Relaxed structures from a DFT study of these cases:
- the etch step (*N)2(*NH)SiF + ClF3(g) → (*N)2SiF2 + *NH(ClF2) (ClF3 breaking the Si-N back bond (to *NH)) on β-Si3N4(0001) with 6.0 NH2 and 6.0 NH per nm²
- the etch step ClF3(g) → ClF2 (near the surface, with no covalent bond to it) + F (held as an anion, near the surface but with no covalent bond to it), with none of the surface's bonds parted (the first reaction of ClF3 near the Si-N back bond (to *NH) of (*N)2(*NH)SiF) on β-Si3N4(0001) with 6.0 NH2 and 6.0 NH per nm²

They can include metastable forms and reference structures, such as a clean host or a free molecule. Learned potentials proposed many of the starting structures, and made any amorphous part.

A slab (ClF4H43N68Si45), relaxed in r2SCAN+rVV10 with the first 60 atoms held:
161
Lattice="13.1581 0 0 -6.5791 11.3953 0 0 0 22.5" pbc="T T F"
H 10.907 0.976 6
H 6.859 1.361 6
H 1.971 1.461 6
H 4.328 4.775 6
H 0.28 5.159 6
H 8.55 5.26 6
H -2.251 8.573 6
H 6.859 8.958 6
H 1.971 9.058 6
H 4.546 1.866 6.36
H -0.657 2.727 6.36
H 9.269 3.005 6.359
H -2.033 5.664 6.36
H 5.922 6.525 6.36
H 2.689 6.803 6.359
H 4.546 9.463 6.36
H -0.657 10.323 6.36
H -3.89 10.602 6.359
N 8.772 0 7.197
Si 10.487 0.212 7.197
Si 7.731 1.379 7.197
Si 1.52 2.207 7.197
N -0.203 2.392 7.197
N 4.609 2.426 7.197
N 8.752 2.779 7.197
N 2.193 3.798 7.197
Si 3.908 4.011 7.197
Si 1.152 5.177 7.197
Si 8.099 6.006 7.197
N -1.97 6.225 7.197
N 6.376 6.191 7.197
N 2.173 6.577 7.197
N -4.386 7.597 7.197
Si -2.672 7.809 7.197
Si 7.731 8.975 7.197
Si 1.52 9.804 7.197
N -0.203 9.989 7.197
N 4.609 10.023 7.197
N -4.406 10.375 7.197
N 4.386 0 8.649
N 10.985 1.02 8.649
N 1.97 1.372 8.649
N 6.783 1.406 8.649
Si 5.059 1.591 8.649
Si -1.152 2.42 8.649
Si 9.251 3.586 8.649
N -2.193 3.799 8.649
N 4.406 4.818 8.649
N 0.203 5.205 8.649
N 8.549 5.171 8.649
Si -1.52 5.389 8.649
Si 5.427 6.218 8.649
Si 2.672 7.384 8.649
N 4.386 7.597 8.649
N -2.173 8.617 8.649
N 1.97 8.969 8.649
N 6.782 9.003 8.649
Si 5.059 9.188 8.649
Si -1.152 10.017 8.649
Si -3.908 11.183 8.649
Si 10.453 0.2 10.097
Si 7.724 1.39 10.097
N -0.217 2.351 10.148
N 4.607 2.428 10.076
N 8.753 2.787 10.092
N 2.206 3.796 10.104
Si 3.915 4.019 10.08
Si 1.166 5.17 10.09
Si 8.105 6.013 10.093
N -1.948 6.199 10.105
N 6.394 6.242 10.058
N 2.175 6.584 10.095
N -4.374 7.597 10.117
Si -2.659 7.785 10.103
Si 7.728 8.971 10.099
Si 1.491 9.794 10.097
N -0.227 9.969 10.096
N 4.613 10.027 10.092
N -4.426 10.395 10.096
N 2.159 11.387 10.106
Si 1.543 2.196 10.185
N 6.747 1.437 11.54
Si 5.035 1.559 11.493
N 4.5 4.889 11.455
N 0.235 5.136 11.547
N 8.538 5.162 11.54
Si 5.466 6.302 11.506
N 6.764 8.905 11.536
Si -1.189 9.964 11.539
N 10.817 1.032 11.572
Si -1.248 2.351 11.559
Si 9.232 3.588 11.561
Si -1.478 5.366 11.564
Si 2.647 7.398 11.558
N -2.184 8.567 11.562
N 1.915 8.961 11.553
Si 5.056 9.211 11.561
Si -3.903 11.163 11.559
N -2.183 11.364 11.587
N 2.183 1.442 11.658
N 10.963 3.786 11.666
N 4.365 7.626 11.652
F 0.049 0.138 11.89
N 4.49 2.513 12.896
N 8.678 2.738 12.944
Si 4.051 4.235 12.941
N 6.434 6.21 12.912
N 2.126 6.535 12.945
N -0.227 9.945 12.942
N 4.475 10.058 12.938
N -4.401 10.204 12.879
Si 10.323 0.215 13.034
Si 7.662 1.367 12.997
N 2.413 3.859 12.977
Si 1.224 5.07 12.973
Si 8.125 5.967 13.016
N -1.948 6.234 12.957
Si -2.675 7.783 13.047
Si 7.714 8.871 12.984
Si 1.457 9.763 13.015
N -0.463 2.2 13.121
N 2.051 11.358 13.1
Si 2.656 2.135 13.234
N 8.781 7.542 13.155
Cl 0.05 0.672 13.609
H 9.437 2.639 13.624
H -2.354 5.603 13.647
H 6.109 6.88 13.61
H 4.049 9.402 13.592
H 5.104 2.191 13.669
H -0.078 2.933 13.73
H 2.846 6.565 13.663
H -3.972 10.523 13.734
H -0.736 10.265 13.752
F 3.289 0.766 13.996
N 6.658 1.524 14.416
N 0.263 4.78 14.368
N 4.487 4.964 14.425
N 8.68 5.17 14.433
N 6.711 8.847 14.39
N 2.023 8.983 14.446
N 10.463 1.078 14.526
H 5.978 9.535 14.487
H 8.467 4.21 14.637
H 5.442 5.202 14.637
H -0.473 5.418 14.628
H 1.717 8.045 14.649
N -2.201 8.435 14.565
F 1.846 2.314 14.67
H -1.218 8.511 14.773
H 6.445 0.71 14.972
H 11.312 1.291 15.026
H 6.883 2.3 15.023
H -2.732 9.158 15.023
H 9.74 0.788 15.168
H 0.731 4.367 15.162
H 3.979 4.609 15.223
H 8.824 5.742 15.251
H 7.193 8.7 15.265
H 2.084 9.553 15.277
F -0.11 1.035 15.366

A slab (ClF4H43N68Si45), relaxed in r2SCAN+rVV10 with the first 60 atoms held:
161
Lattice="13.1581 0 0 -6.5791 11.3953 0 0 0 25" pbc="T T F"
H 10.907 0.976 6
H 6.859 1.361 6
H 1.971 1.461 6
H 4.328 4.775 6
H 0.28 5.159 6
H 8.55 5.26 6
H -2.251 8.573 6
H 6.859 8.958 6
H 1.971 9.058 6
H 4.546 1.866 6.36
H -0.657 2.727 6.36
H 9.269 3.005 6.359
H -2.033 5.664 6.36
H 5.922 6.525 6.36
H 2.689 6.803 6.359
H 4.546 9.463 6.36
H -0.657 10.323 6.36
H -3.89 10.602 6.359
N 8.772 0 7.197
Si 10.487 0.212 7.197
Si 7.731 1.379 7.197
Si 1.52 2.207 7.197
N -0.203 2.392 7.197
N 4.609 2.426 7.197
N 8.752 2.779 7.197
N 2.193 3.798 7.197
Si 3.908 4.011 7.197
Si 1.152 5.177 7.197
Si 8.099 6.006 7.197
N -1.97 6.225 7.197
N 6.376 6.191 7.197
N 2.173 6.577 7.197
N -4.386 7.597 7.197
Si -2.672 7.809 7.197
Si 7.731 8.975 7.197
Si 1.52 9.804 7.197
N -0.203 9.989 7.197
N 4.609 10.023 7.197
N -4.406 10.375 7.197
N 4.386 0 8.649
N 10.985 1.02 8.649
N 1.97 1.372 8.649
N 6.783 1.406 8.649
Si 5.059 1.591 8.649
Si -1.152 2.42 8.649
Si 9.251 3.586 8.649
N -2.193 3.799 8.649
N 4.406 4.818 8.649
N 0.203 5.205 8.649
N 8.549 5.171 8.649
Si -1.52 5.389 8.649
Si 5.427 6.218 8.649
Si 2.672 7.384 8.649
N 4.386 7.597 8.649
N -2.173 8.617 8.649
N 1.97 8.969 8.649
N 6.782 9.003 8.649
Si 5.059 9.188 8.649
Si -1.152 10.017 8.649
Si -3.908 11.183 8.649
N 8.773 0.002 10.129
Si 10.494 0.2 10.103
Si 7.739 1.391 10.101
Si 1.508 2.216 10.084
N -0.218 2.39 10.1
N 4.615 2.414 10.096
N 8.763 2.793 10.097
N 2.193 3.804 10.124
Si 3.915 4.002 10.101
Si 1.158 5.194 10.102
Si 8.086 6.006 10.102
N -1.961 6.21 10.096
N 6.36 6.187 10.095
N 2.18 6.593 10.096
N 8.771 7.596 10.126
Si -2.666 7.796 10.103
Si 7.736 8.984 10.102
Si 1.505 9.807 10.101
N -0.22 9.991 10.095
N 4.616 10.01 10.094
N -4.402 10.389 10.096
N 1.975 1.388 11.53
N 10.991 1 11.56
N 6.792 1.416 11.554
Si 5.074 1.583 11.553
Si -1.16 2.399 11.566
Si 9.25 3.603 11.56
N 4.408 4.803 11.556
N 0.216 5.215 11.557
N 8.54 5.178 11.556
Si -1.505 5.389 11.562
Si 5.419 6.208 11.559
Si 2.666 7.404 11.557
N -2.176 8.603 11.553
N 1.953 8.976 11.555
N 6.791 9.011 11.552
Si 5.073 9.185 11.556
Si -1.167 10.001 11.558
Si -3.915 11.192 11.559
N -2.184 3.794 11.665
N 4.385 7.596 11.651
N -2.197 11.394 11.655
Si 1.549 2.248 12.943
N 4.561 2.461 12.93
N 8.745 2.729 12.938
N 6.424 6.21 12.94
N -2.009 6.265 12.937
N 2.164 6.534 12.942
N -0.158 10.008 12.935
N 4.556 10.05 12.937
N -4.448 10.351 12.944
Si 10.471 0.228 13.026
Si 7.721 1.364 13.017
N -0.14 2.382 12.959
Si 3.903 4.035 13.022
Si 1.136 5.175 13.024
Si 8.123 6.015 13.02
Si -2.684 7.837 13.028
Si 7.711 8.967 13.024
Si 1.535 9.805 13.02
N 8.765 0 13.178
N 2.194 3.81 13.164
N -4.389 7.609 13.175
H 9.498 2.682 13.624
H -0.472 3.067 13.641
H -2.412 5.636 13.631
H 2.912 6.502 13.634
H 6.094 6.897 13.619
H 4.138 9.416 13.617
H -0.525 10.642 13.641
H 4.339 1.838 13.697
H -3.764 10.395 13.695
F 2.093 1.426 14.243
N 10.884 1.135 14.43
N 6.727 1.312 14.437
N 4.328 4.92 14.437
N 0.145 5.066 14.427
N 8.694 5.192 14.427
N -2.243 8.725 14.43
N 6.695 8.858 14.417
N 2.097 8.981 14.431
H 6.015 9.596 14.539
H 11.845 1.36 14.632
H 6.174 2.133 14.638
H 8.385 4.244 14.582
H 5.299 5.154 14.584
H -0.525 5.795 14.618
H 1.772 8.039 14.591
H -1.272 8.895 14.637
H 10.39 0.875 15.272
H 7.228 1.017 15.264
H 3.87 4.629 15.288
H 0.59 4.722 15.266
H 8.669 5.739 15.276
H -2.798 8.586 15.261
H 7.208 8.695 15.273
H 2.075 9.53 15.279
Cl 1.168 0.333 16.215
F -4.368 10.336 16.23
F 0.093 1.696 16.328
F -6.133 11.127 17.541

A slab (ClF4H43N68Si45), relaxed in r2SCAN+rVV10 with the first 60 atoms held:
161
Lattice="13.1581 0 0 -6.5791 11.3953 0 0 0 25" pbc="T T F"
H 10.907 0.976 6
H 6.859 1.361 6
H 1.971 1.461 6
H 4.328 4.775 6
H 0.28 5.159 6
H 8.55 5.26 6
H -2.251 8.573 6
H 6.859 8.958 6
H 1.971 9.058 6
H 4.546 1.866 6.36
H -0.657 2.727 6.36
H 9.269 3.005 6.359
H -2.033 5.664 6.36
H 5.922 6.525 6.36
H 2.689 6.803 6.359
H 4.546 9.463 6.36
H -0.657 10.323 6.36
H -3.89 10.602 6.359
N 8.772 0 7.197
Si 10.487 0.212 7.197
Si 7.731 1.379 7.197
Si 1.52 2.207 7.197
N -0.203 2.392 7.197
N 4.609 2.426 7.197
N 8.752 2.779 7.197
N 2.193 3.798 7.197
Si 3.908 4.011 7.197
Si 1.152 5.177 7.197
Si 8.099 6.006 7.197
N -1.97 6.225 7.197
N 6.376 6.191 7.197
N 2.173 6.577 7.197
N -4.386 7.597 7.197
Si -2.672 7.809 7.197
Si 7.731 8.975 7.197
Si 1.52 9.804 7.197
N -0.203 9.989 7.197
N 4.609 10.023 7.197
N -4.406 10.375 7.197
N 4.386 0 8.649
N 10.985 1.02 8.649
N 1.97 1.372 8.649
N 6.783 1.406 8.649
Si 5.059 1.591 8.649
Si -1.152 2.42 8.649
Si 9.251 3.586 8.649
N -2.193 3.799 8.649
N 4.406 4.818 8.649
N 0.203 5.205 8.649
N 8.549 5.171 8.649
Si -1.52 5.389 8.649
Si 5.427 6.218 8.649
Si 2.672 7.384 8.649
N 4.386 7.597 8.649
N -2.173 8.617 8.649
N 1.97 8.969 8.649
N 6.782 9.003 8.649
Si 5.059 9.188 8.649
Si -1.152 10.017 8.649
Si -3.908 11.183 8.649
N 8.772 0.002 10.123
Si 10.491 0.202 10.107
Si 7.738 1.391 10.109
Si 1.511 2.219 10.089
N -0.217 2.391 10.096
N 4.619 2.415 10.097
N 8.761 2.795 10.097
N 2.193 3.805 10.108
Si 3.913 4.002 10.105
Si 1.159 5.192 10.105
Si 8.088 6.008 10.104
N -1.962 6.212 10.093
N 6.361 6.188 10.093
N 2.178 6.596 10.096
N -4.385 7.595 10.112
Si -2.667 7.8 10.107
Si 7.736 8.978 10.103
Si 1.506 9.807 10.106
N -0.22 9.988 10.095
N 4.617 10.011 10.093
N -4.398 10.385 10.099
N 1.98 1.394 11.528
N 4.405 4.806 11.55
N 6.79 8.986 11.545
N 4.388 0.004 11.646
N 10.989 1.004 11.557
N 6.796 1.418 11.56
Si 5.076 1.59 11.568
Si -1.161 2.405 11.567
Si 9.249 3.607 11.566
N 0.217 5.218 11.553
N 8.542 5.182 11.553
Si -1.502 5.389 11.562
Si 5.416 6.206 11.561
Si 2.665 7.404 11.566
N 4.384 7.595 11.647
N -2.184 8.608 11.555
N 1.957 8.979 11.555
Si 5.075 9.18 11.559
Si -1.168 10.003 11.564
Si -3.909 11.201 11.558
N -2.187 3.798 11.654
N -0.143 2.397 12.947
N 4.565 2.47 12.938
N 8.739 2.737 12.94
N 6.429 6.201 12.933
N -1.997 6.273 12.928
N 2.157 6.54 12.945
N -0.152 10.014 12.934
N 4.574 10.057 12.933
N -4.467 10.355 12.927
Si 10.481 0.231 13.032
Si 7.722 1.368 13.035
Si 1.547 2.246 12.958
Si 3.902 4.043 13.032
Si 1.134 5.176 13.034
Si 8.126 6.015 13.027
Si -2.685 7.833 13.046
Si 7.71 8.963 13.025
Si 1.543 9.809 13.028
N 2.192 3.812 13.124
N -4.392 7.612 13.146
N 8.775 0.005 13.172
H -0.477 3.075 13.635
H 2.903 6.496 13.642
H 6.063 6.826 13.649
H 4.199 9.426 13.64
H -0.505 10.663 13.635
H 4.374 1.887 13.747
H 9.468 2.733 13.651
H -2.326 5.651 13.664
H -4.204 10.793 13.799
F 2.03 1.391 14.226
N 10.916 1.129 14.434
N 6.741 1.28 14.446
N 4.301 4.951 14.432
N 0.157 5.055 14.439
N 8.695 5.211 14.434
N 6.738 8.897 14.441
N 2.106 8.99 14.434
N -2.185 8.521 14.53
H 11.892 1.311 14.616
H 5.28 5.104 14.62
H 1.794 8.047 14.611
H -1.223 8.819 14.601
H 6.113 9.664 14.64
H 6.125 2.032 14.717
H 8.344 4.295 14.665
H -0.459 5.812 14.694
H -2.79 9.18 14.994
H 0.627 4.655 15.245
H 7.196 0.895 15.261
H 10.429 0.879 15.283
H 3.824 4.599 15.255
H 8.817 5.788 15.253
H 7.211 8.579 15.275
H 2.118 9.54 15.281
F 4.274 2.216 16.098
F 2.201 3.71 16.183
Cl 2.79 2.155 17.089
F 1.319 2.166 17.987

A slab (ClF4H43N68Si45), relaxed in r2SCAN+rVV10 with the first 60 atoms held:
161
Lattice="13.1581 0 0 -6.5791 11.3953 0 0 0 25" pbc="T T F"
H 10.907 0.976 6
H 6.859 1.361 6
H 1.971 1.461 6
H 4.328 4.775 6
H 0.28 5.159 6
H 8.55 5.26 6
H -2.251 8.573 6
H 6.859 8.958 6
H 1.971 9.058 6
H 4.546 1.866 6.36
H -0.657 2.727 6.36
H 9.269 3.005 6.359
H -2.033 5.664 6.36
H 5.922 6.525 6.36
H 2.689 6.803 6.359
H 4.546 9.463 6.36
H -0.657 10.323 6.36
H -3.89 10.602 6.359
N 8.772 0 7.197
Si 10.487 0.212 7.197
Si 7.731 1.379 7.197
Si 1.52 2.207 7.197
N -0.203 2.392 7.197
N 4.609 2.426 7.197
N 8.752 2.779 7.197
N 2.193 3.798 7.197
Si 3.908 4.011 7.197
Si 1.152 5.177 7.197
Si 8.099 6.006 7.197
N -1.97 6.225 7.197
N 6.376 6.191 7.197
N 2.173 6.577 7.197
N -4.386 7.597 7.197
Si -2.672 7.809 7.197
Si 7.731 8.975 7.197
Si 1.52 9.804 7.197
N -0.203 9.989 7.197
N 4.609 10.023 7.197
N -4.406 10.375 7.197
N 4.386 0 8.649
N 10.985 1.02 8.649
N 1.97 1.372 8.649
N 6.783 1.406 8.649
Si 5.059 1.591 8.649
Si -1.152 2.42 8.649
Si 9.251 3.586 8.649
N -2.193 3.799 8.649
N 4.406 4.818 8.649
N 0.203 5.205 8.649
N 8.549 5.171 8.649
Si -1.52 5.389 8.649
Si 5.427 6.218 8.649
Si 2.672 7.384 8.649
N 4.386 7.597 8.649
N -2.173 8.617 8.649
N 1.97 8.969 8.649
N 6.782 9.003 8.649
Si 5.059 9.188 8.649
Si -1.152 10.017 8.649
Si -3.908 11.183 8.649
N 8.772 0.002 10.119
Si 10.491 0.203 10.107
Si 7.736 1.39 10.111
Si 1.51 2.219 10.088
N -0.218 2.391 10.097
N 4.618 2.413 10.1
N 8.76 2.795 10.098
N 2.192 3.803 10.096
Si 3.911 4.001 10.102
Si 1.159 5.19 10.105
Si 8.089 6.008 10.103
N -1.962 6.214 10.095
N 6.362 6.19 10.094
N 2.179 6.595 10.096
N -4.385 7.596 10.107
Si -2.668 7.801 10.106
Si 7.737 8.978 10.101
Si 1.507 9.806 10.106
N -0.22 9.987 10.096
N 4.619 10.011 10.095
N -4.397 10.384 10.099
N 1.982 1.393 11.527
N 4.392 4.813 11.541
N 0.217 5.213 11.55
N 8.552 5.189 11.55
N 6.791 8.98 11.544
N 4.389 0.003 11.645
N 10.986 1.009 11.554
N 6.796 1.41 11.562
Si 5.073 1.592 11.578
Si -1.16 2.41 11.573
Si 9.251 3.607 11.567
Si -1.501 5.389 11.565
Si 5.413 6.206 11.561
Si 2.667 7.4 11.57
N 4.384 7.596 11.645
N -2.193 8.614 11.555
N 1.963 8.981 11.554
Si 5.072 9.178 11.561
Si -1.167 10.007 11.567
Si -3.905 11.201 11.56
N -2.187 3.8 11.653
N -0.141 2.398 12.945
N 4.572 2.482 12.936
N 8.728 2.739 12.934
N 6.434 6.185 12.921
N -1.987 6.282 12.926
N 2.152 6.538 12.943
N -0.147 10.003 12.93
N 4.583 10.065 12.928
N -4.469 10.352 12.924
Si 10.481 0.236 13.036
Si 7.718 1.365 13.05
Si 1.551 2.249 12.967
Si 3.899 4.052 13.043
Si 1.132 5.167 13.043
Si 8.128 6.013 13.032
Si 7.707 8.957 13.032
Si 1.55 9.809 13.033
N 2.193 3.811 13.096
N -4.391 7.61 13.136
Si -2.686 7.835 13.053
N 8.779 0.005 13.161
H -0.472 3.062 13.649
H 9.426 2.782 13.674
H -2.251 5.668 13.692
H 2.885 6.512 13.656
H 6.011 6.684 13.699
H 4.256 9.439 13.662
H -0.515 10.613 13.658
H 4.448 1.961 13.804
H -4.254 10.821 13.795
F 2.016 1.377 14.219
N 10.912 1.126 14.438
N 4.274 4.983 14.424
N 8.682 5.214 14.443
N 6.747 8.909 14.45
N 2.109 8.996 14.439
N 6.777 1.254 14.469
N 0.173 5.03 14.452
N -2.208 8.524 14.535
H 11.882 1.309 14.647
H 1.802 8.058 14.642
H 8.296 4.321 14.706
H 5.237 4.997 14.725
H -0.412 5.802 14.734
H -1.245 8.783 14.678
H 6.154 9.693 14.675
H 6.093 1.914 14.816
H -2.83 9.144 15.029
H 7.228 0.792 15.245
H 0.728 4.68 15.242
H 3.67 4.707 15.209
H 8.852 5.799 15.249
H 10.387 0.921 15.275
H 7.202 8.546 15.275
H 2.172 9.552 15.279
F 4.422 2.261 15.769
F 2.237 4.237 16.211
Cl 3.021 2.342 17.036
F 1.748 2.373 18.2

A slab (ClF4H43N68Si45), relaxed in r2SCAN+rVV10 with the first 60 atoms held:
161
Lattice="13.1581 0 0 -6.5791 11.3953 0 0 0 22.5" pbc="T T F"
H 10.907 0.976 6
H 6.859 1.361 6
H 1.971 1.461 6
H 4.328 4.775 6
H 0.28 5.159 6
H 8.55 5.26 6
H -2.251 8.573 6
H 6.859 8.958 6
H 1.971 9.058 6
H 4.546 1.866 6.36
H -0.657 2.727 6.36
H 9.269 3.005 6.359
H -2.033 5.664 6.36
H 5.922 6.525 6.36
H 2.689 6.803 6.359
H 4.546 9.463 6.36
H -0.657 10.323 6.36
H -3.89 10.602 6.359
N 8.772 0 7.197
Si 10.487 0.212 7.197
Si 7.731 1.379 7.197
Si 1.52 2.207 7.197
N -0.203 2.392 7.197
N 4.609 2.426 7.197
N 8.752 2.779 7.197
N 2.193 3.798 7.197
Si 3.908 4.011 7.197
Si 1.152 5.177 7.197
Si 8.099 6.006 7.197
N -1.97 6.225 7.197
N 6.376 6.191 7.197
N 2.173 6.577 7.197
N -4.386 7.597 7.197
Si -2.672 7.809 7.197
Si 7.731 8.975 7.197
Si 1.52 9.804 7.197
N -0.203 9.989 7.197
N 4.609 10.023 7.197
N -4.406 10.375 7.197
N 4.386 0 8.649
N 10.985 1.02 8.649
N 1.97 1.372 8.649
N 6.783 1.406 8.649
Si 5.059 1.591 8.649
Si -1.152 2.42 8.649
Si 9.251 3.586 8.649
N -2.193 3.799 8.649
N 4.406 4.818 8.649
N 0.203 5.205 8.649
N 8.549 5.171 8.649
Si -1.52 5.389 8.649
Si 5.427 6.218 8.649
Si 2.672 7.384 8.649
N 4.386 7.597 8.649
N -2.173 8.617 8.649
N 1.97 8.969 8.649
N 6.782 9.003 8.649
Si 5.059 9.188 8.649
Si -1.152 10.017 8.649
Si -3.908 11.183 8.649
Si 10.454 0.199 10.095
Si 7.723 1.387 10.096
N -0.219 2.353 10.15
N 4.604 2.431 10.072
N 8.75 2.786 10.093
N 2.203 3.797 10.105
Si 3.913 4.019 10.079
Si 1.164 5.171 10.09
Si 8.106 6.011 10.094
N -1.95 6.198 10.108
N 6.396 6.241 10.058
N 2.175 6.583 10.093
N -4.371 7.597 10.125
Si -2.656 7.787 10.104
Si 7.728 8.971 10.099
Si 1.494 9.793 10.097
N -0.225 9.973 10.098
N 4.617 10.027 10.092
N -4.43 10.395 10.095
N 2.161 11.386 10.1
Si 1.542 2.196 10.186
N 6.739 1.425 11.531
Si 5.028 1.56 11.489
N 4.497 4.89 11.452
N 0.23 5.139 11.549
N 8.536 5.158 11.545
Si 5.465 6.301 11.504
N 6.766 8.904 11.539
N 1.931 8.962 11.546
Si -1.183 9.978 11.546
N 10.819 1.029 11.57
Si -1.249 2.348 11.561
Si 9.224 3.576 11.569
Si -1.483 5.361 11.566
Si 2.65 7.398 11.554
N 4.367 7.624 11.649
N -2.179 8.569 11.566
Si 5.056 9.209 11.561
Si -3.907 11.164 11.558
N -2.192 11.367 11.57
N 2.176 1.443 11.659
N 10.957 3.782 11.673
F 0.053 0.126 11.898
N 4.489 2.516 12.892
N 8.664 2.719 12.95
Si 4.048 4.234 12.937
N 6.429 6.212 12.913
N 2.128 6.534 12.941
N 4.478 10.052 12.94
N -4.387 10.193 12.877
Si 10.319 0.207 13.027
Si 7.644 1.342 12.993
N 2.41 3.858 12.975
Si 1.225 5.07 12.971
Si 8.116 5.962 13.016
N -1.961 6.227 12.967
Si -2.683 7.781 13.029
Si 7.713 8.874 12.986
Si 1.444 9.755 13.01
N -0.232 9.964 12.952
N -0.473 2.194 13.129
N 2.053 11.346 13.076
Si 2.656 2.133 13.235
N 8.777 7.537 13.174
Cl 0.048 0.67 13.615
H 9.426 2.609 13.624
H -2.408 5.592 13.629
H 6.101 6.882 13.609
H 4.034 9.399 13.585
H 5.122 2.21 13.661
H -0.054 2.927 13.715
H 2.85 6.559 13.658
H -3.901 10.471 13.718
H -0.812 9.767 13.766
F 3.281 0.767 13.989
N 6.608 1.472 14.388
N 0.265 4.778 14.365
N 4.48 4.967 14.421
N 8.674 5.147 14.429
N 6.704 8.851 14.388
N 2.012 8.971 14.44
N 10.45 1.068 14.523
N -2.158 8.572 14.492
H 5.959 9.531 14.463
H 8.415 4.187 14.59
H 5.439 5.184 14.635
H -0.511 5.373 14.604
H 1.711 8.025 14.622
F 1.843 2.319 14.671
H 6.226 0.612 14.758
H 11.3 1.286 15.019
H -1.394 8.115 14.972
H 6.944 2.057 15.14
H 9.744 0.743 15.169
H 0.716 4.354 15.162
H 3.976 4.596 15.215
H -2.88 8.805 15.158
H 8.684 5.698 15.274
H 7.179 8.734 15.272
H 1.999 9.536 15.277
F -0.117 1.035 15.372
